Relaxed structures: P6/mmm YGa2(11-20) on P63mc CdSe(10-10)

2 cells of YGa2(11-20) on 2 of CdSe(10-10), with [1-101] along [1-21-3]; the film is strained by +4.3% and −1.4% in the plane and −0.9% along its normal. The learned potential PET-MAD placed the film on the substrate, for up to three pairs of terminations. DFT then relaxed up to 6 Å on each side of the interface, with the rest of the substrate held and the rest of the film rigid, and the same atoms of each slab alone.

The interface (24 Cd, 24 Ga, 24 Se and 12 Y atoms), relaxed in r2SCAN+rVV10:
84
Lattice="4.3285 7.0487 0 -4.3285 7.0487 0 0 0 46.08" pbc="T T F"
Se -2.165 4.154 6.508
Se 2.163 4.154 6.508
Cd -2.161 6.536 7.345
Cd 2.167 6.535 7.345
Cd 0 3.524 7.857
Cd 0 10.572 7.857
Se 0.001 0.805 7.976
Se 0.001 7.853 7.976
Se -0.001 4.354 10.41
Se -0.001 11.402 10.41
Cd 0.001 7.003 10.496
Cd 0.001 14.052 10.496
Se -2.164 7.919 11.688
Se 2.164 7.919 11.688
Cd -2.164 10.571 11.688
Cd 2.164 10.571 11.688
Se -2.164 4.394 14.187
Se 2.164 4.394 14.187
Cd -2.164 7.047 14.187
Cd 2.164 7.047 14.187
Se 0 0.87 15.437
Cd 0 3.523 15.437
Se 0 7.919 15.437
Cd 0 10.571 15.437
Se 0 4.394 17.936
Cd 0 7.047 17.936
Se 0 11.443 17.936
Cd 0 14.096 17.936
Se -2.164 7.919 19.185
Se 2.164 7.919 19.185
Cd -2.164 10.571 19.185
Cd 2.164 10.571 19.185
Se -2.164 4.394 21.684
Se 2.164 4.394 21.684
Cd -2.164 7.047 21.684
Cd 2.164 7.047 21.684
Se -0.002 0.887 22.844
Cd -0.005 3.532 22.914
Se -0.015 7.951 22.915
Cd -0.005 10.595 23.001
Cd 4.149 6.868 25.223
Se 0.303 4.44 25.337
Cd -0.102 7.045 25.413
Se 0.023 11.356 25.648
Se 2.149 8.098 26.36
Se -2.399 7.863 26.505
Cd -1.869 3.725 26.621
Cd -2.185 10.532 27.204
Ga -0.947 4.634 28.95
Ga 1.455 5.472 28.917
Ga -2.188 7.134 28.855
Ga -0.544 8.997 29.037
Y 0.263 11.762 28.961
Y 2.449 8.419 29.078
Ga -3.956 7.356 30.816
Ga 2.653 5.934 31.034
Y 1.506 3.085 31.058
Ga -1.705 3.689 31.1
Y -0.503 6.658 31.169
Ga 0.448 9.614 31.173
Ga -2.794 7.714 33.034
Y 2.622 8.376 33.117
Ga -0.572 4.246 33.161
Ga 1.543 5.463 33.151
Ga -0.716 9.011 33.195
Y 0.451 11.927 33.175
Y 1.543 3.101 35.236
Ga -1.714 3.69 35.217
Ga 2.635 6.037 35.218
Y -0.621 6.625 35.236
Ga -3.879 7.214 35.217
Ga 0.471 9.561 35.218
Ga -0.637 4.256 37.328
Ga 1.55 5.471 37.323
Ga -2.801 7.78 37.328
Y 2.625 8.385 37.316
Ga -0.615 8.995 37.323
Y 0.461 11.91 37.316
Y 1.544 3.098 39.275
Y -0.62 6.622 39.275
Ga -1.671 3.726 39.572
Ga 2.577 6.005 39.566
Ga -3.835 7.25 39.572
Ga 0.412 9.529 39.566

The strained slab of P6/mmm YGa2(11-20) alone (24 Ga and 12 Y atoms), relaxed in r2SCAN+rVV10:
36
Lattice="4.3285 7.0487 0 -4.3285 7.0487 0 0 0 24" pbc="T T F"
Ga -0.998 4.736 6.581
Ga 1.167 6.04 6.61
Ga -2.413 7.232 6.609
Ga -0.247 8.537 6.58
Y 2.706 8.555 6.892
Y 0.376 11.767 6.892
Y 1.541 3.113 8.835
Ga 2.645 5.941 8.751
Ga -3.89 7.333 8.751
Ga -1.686 3.729 8.857
Ga 0.44 9.544 8.857
Y -0.623 6.637 9.144
Ga 1.553 5.484 10.939
Ga -2.799 7.79 10.939
Ga -0.58 4.231 10.98
Y 2.628 8.387 10.963
Ga -0.666 9.043 10.979
Y 0.454 11.936 10.963
Ga -1.716 3.702 13.045
Ga 2.633 6.049 13.046
Ga -3.88 7.226 13.045
Ga 0.469 9.574 13.046
Y 1.542 3.113 13.064
Y -0.623 6.638 13.064
Y 2.623 8.398 15.144
Y 0.459 11.922 15.144
Ga -0.639 4.268 15.156
Ga 1.548 5.484 15.151
Ga -2.803 7.793 15.156
Ga -0.616 9.008 15.151
Y 1.543 3.111 17.103
Y -0.621 6.635 17.103
Ga -1.672 3.739 17.399
Ga 2.575 6.017 17.394
Ga -3.836 7.263 17.399
Ga 0.411 9.541 17.394
